Relaxed point defects in HgBeCuGaTe4 (I-4)

Each is one defect in a periodic cell, named by the atoms that it adds and removes. Nearby atoms may have rearranged, and its site needn't be the most stable one. Unless it was free, the lattice is the bulk crystal's, which may come from another functional.

One interstitial H atom (Be6Cu6Ga6HHg6Te24, charge +1), relaxed in r2SCAN+rVV10:
49
Lattice="3.0332 -9.0995 -5.9337 3.0332 9.0995 -5.9337 9.0995 -3.0332 5.9337" pbc="T T T"
Hg 6.064 -0.004 -11.831
Cu 6.062 -3.025 -8.887
Ga 9.11 -0.001 -8.872
Cu 6.08 3.004 -8.867
Te 4.732 -4.642 -7.406
Te 7.403 -1.401 -7.423
Te 4.723 1.389 -7.411
Be 6.018 -6.063 -5.897
Hg 9.101 -3.038 -5.898
Be 6.101 0.023 -5.949
Be 12.108 -0.037 -5.918
Hg 9.113 3.011 -5.884
Hg 3.048 3.07 -5.924
Be 6.061 6.065 -5.927
Te 4.757 -1.515 -4.53
Te 4.671 -7.414 -4.399
Te 7.476 -4.777 -4.41
Te 13.521 -4.752 -4.422
Te 10.731 -1.35 -4.394
Te 7.447 1.321 -4.396
Te 4.672 4.748 -4.405
H 4.487 -0.407 -3.125
Ga 12.158 -3.045 -2.966
Ga 12.106 3.038 -2.954
Ga 6.08 3.055 -2.966
Cu 9.096 6.064 -2.955
Cu 9.106 -6.096 -2.941
Ga 6.137 -3.146 -2.869
Cu 9.094 -0.011 -2.945
Cu 2.962 0.092 -2.89
Te 10.428 -10.507 -1.485
Te 7.772 -7.715 -1.476
Te 4.354 -4.46 -1.465
Te 10.391 -4.382 -1.519
Te 1.691 -1.653 -1.498
Te 7.746 -1.617 -1.472
Te 10.415 1.639 -1.494
Te 4.382 1.68 -1.46
Te 7.762 4.436 -1.492
Hg 11.861 -6.233 -0.128
Be 9.075 -3.02 0.021
Be 9.086 3.029 -0.003
Hg 6.052 -0.001 0.101
Te 7.705 -4.358 1.523
Te 4.405 -1.715 1.535
Te 10.483 -1.672 1.504
Te 7.725 1.704 1.536
Te 10.44 -7.835 1.587
Ga 9.095 0 3.009

One interstitial H atom (Be6Cu6Ga6HHg6Te24, charge -1), loosely relaxed in r2SCAN+rVV10:
49
Lattice="3.0332 -9.0995 -5.9337 3.0332 9.0995 -5.9337 9.0995 -3.0332 5.9337" pbc="T T T"
Cu 6.108 -3.058 -8.936
Cu 5.989 2.982 -8.815
Te 4.722 -4.638 -7.467
Te 7.438 -1.418 -7.477
Te 4.68 1.341 -7.402
Hg 9.194 -3.035 -6.013
Be 6.096 -0.039 -5.97
Hg 3.02 3.04 -5.869
Hg 9.134 3.025 -5.896
Be 5.462 -5.354 -5.245
Te 7.685 -4.852 -4.498
Te 13.557 -4.771 -4.466
Te 4.701 -1.343 -4.475
Te 7.517 1.26 -4.465
H 4.8 -4.417 -4.413
Te 10.795 -1.345 -4.45
Te 4.735 4.701 -4.425
Te 4.626 -7.436 -4.33
Ga 5.901 -3.369 -3.272
Ga 6.131 -9.114 -2.981
Cu 9.234 -6.21 -2.998
Ga 12.159 -3.077 -3.005
Cu 9.09 -0.112 -2.951
Cu 3.135 0.011 -2.967
Ga 6.082 2.906 -2.986
Te 10.38 -4.403 -1.594
Te 7.671 -1.783 -1.624
Te 10.455 1.592 -1.555
Te 7.816 4.371 -1.583
Te 10.451 -10.507 -1.517
Te 7.807 -7.709 -1.503
Te 1.756 -1.643 -1.528
Te 4.334 1.713 -1.507
Te 4.336 -4.497 -1.447
Hg 6.07 -0.011 -0.258
Hg 12.107 -5.961 -0.111
Be 9.069 -2.999 -0.073
Be 9.145 -9.096 -0.004
Be 3.06 -3.033 0.01
Hg 0.04 -0.011 -0.031
Be 9.131 2.989 -0.049
Te 7.769 1.59 1.425
Te 10.554 -7.755 1.482
Te 7.763 -4.371 1.493
Te 10.507 -1.761 1.502
Te 4.477 -1.677 1.465
Ga 9.149 -6.087 2.95
Cu 6.095 -3.04 2.926
Ga 9.144 -0.039 2.95

One interstitial H atom (Be12Cu12Ga12HHg12Te48, atomic moments summing to 0.7 μB), relaxed in r2SCAN+rVV10:
97
Lattice="-9.0995 -9.0995 -5.9337 9.0995 -9.0995 -5.9337 6.0663 -6.0663 11.8674" pbc="T T T"
Te 1.663 -16.497 -10.352
Cu 0.014 -15.173 -8.889
Te -1.327 -16.807 -7.435
Te 1.331 -13.522 -7.428
Hg 3.042 -15.173 -5.928
Hg -3.046 -15.148 -5.945
Be -0.009 -12.128 -5.933
Be 6.061 -12.131 -5.925
Hg -3.048 -9.106 -5.919
Hg 3.028 -9.094 -5.915
Hg 9.052 -9.062 -5.88
Te 4.71 -19.568 -4.42
Te 1.404 -16.888 -4.424
Te -1.386 -13.466 -4.425
Te 4.679 -13.461 -4.421
Te -4.68 -10.82 -4.417
Te 1.386 -10.806 -4.422
Te 7.455 -10.819 -4.4
Te -1.382 -7.406 -4.412
Te 4.68 -7.389 -4.418
Cu 3.065 -18.218 -2.979
Ga 0.021 -15.171 -2.972
Ga 6.089 -15.169 -2.984
Cu -3.026 -12.132 -2.96
Cu 3.048 -12.119 -2.969
Ga -6.062 -9.12 -2.957
Ga 0.003 -9.107 -2.95
Ga 6.069 -9.099 -2.956
Cu -3.047 -6.104 -2.963
Cu 3.031 -6.065 -2.962
Cu 9.102 -12.148 -2.949
Te 1.718 -19.856 -1.526
Te 4.383 -16.549 -1.533
Te -4.326 -13.776 -1.477
Te 1.713 -13.759 -1.522
Te 7.77 -13.784 -1.497
Te -1.687 -10.513 -1.487
Te 4.365 -10.482 -1.497
Te 10.423 -10.493 -1.501
Te -4.365 -7.735 -1.496
Te 1.707 -7.704 -1.508
Te -1.747 -4.465 -1.489
Te 4.357 -4.404 -1.519
Be 3.038 -21.232 0.002
Hg 6.05 -18.198 0.013
Be -2.984 -15.167 0.049
Be 9.1 -15.176 0.005
Be 3.066 -15.145 -0.048
Hg -0.012 -12.18 0.045
Hg 6.066 -12.138 0.01
Be -3.024 -9.12 0.006
Be 3.035 -9.084 -0.002
Be 9.099 -9.101 0.006
Hg 0.01 -6.065 0.012
Be 3.015 -3.044 0.011
Te 1.681 -16.545 1.376
Te 4.434 -19.92 1.517
Te 7.71 -16.499 1.514
Te 4.422 -13.839 1.515
Te 10.49 -13.848 1.505
Te 1.648 -10.416 1.489
Te 7.711 -10.431 1.51
Te -1.631 -7.785 1.504
Te 4.431 -7.765 1.51
Te 1.655 -4.377 1.538
Te -1.537 -13.937 1.628
Ga 3.03 -18.188 2.94
Ga 3.072 -12.078 2.949
Ga 9.1 -18.195 2.987
Cu 6.072 -15.17 2.971
Cu 12.128 -15.172 2.971
Ga -2.986 -12.167 2.982
Ga 9.103 -12.143 2.962
Cu 0.017 -9.101 2.964
Cu 6.076 -9.091 2.958
Ga 3.06 -6.073 2.996
Cu 0.234 -15.387 3.181
H 1.166 -16.228 4.129
Te 4.723 -16.802 4.417
Te 10.803 -16.8 4.44
Te 7.399 -13.524 4.428
Te 13.459 -13.521 4.419
Te -1.326 -10.721 4.435
Te 4.768 -10.723 4.433
Te 1.331 -7.456 4.426
Te 7.395 -7.441 4.413
Te 1.389 -13.414 4.457
Be 6.07 -12.141 5.942
Hg 3.018 -9.114 5.922
Hg 9.057 -9.148 5.878
Hg 3.031 -3.038 5.93
Be -0.003 -12.09 5.953
Te 4.662 -7.4 7.435
Te 1.393 -10.8 7.468
Te 7.446 -10.805 7.453
Ga 5.988 -9.142 8.899
Te 7.652 -7.775 10.404
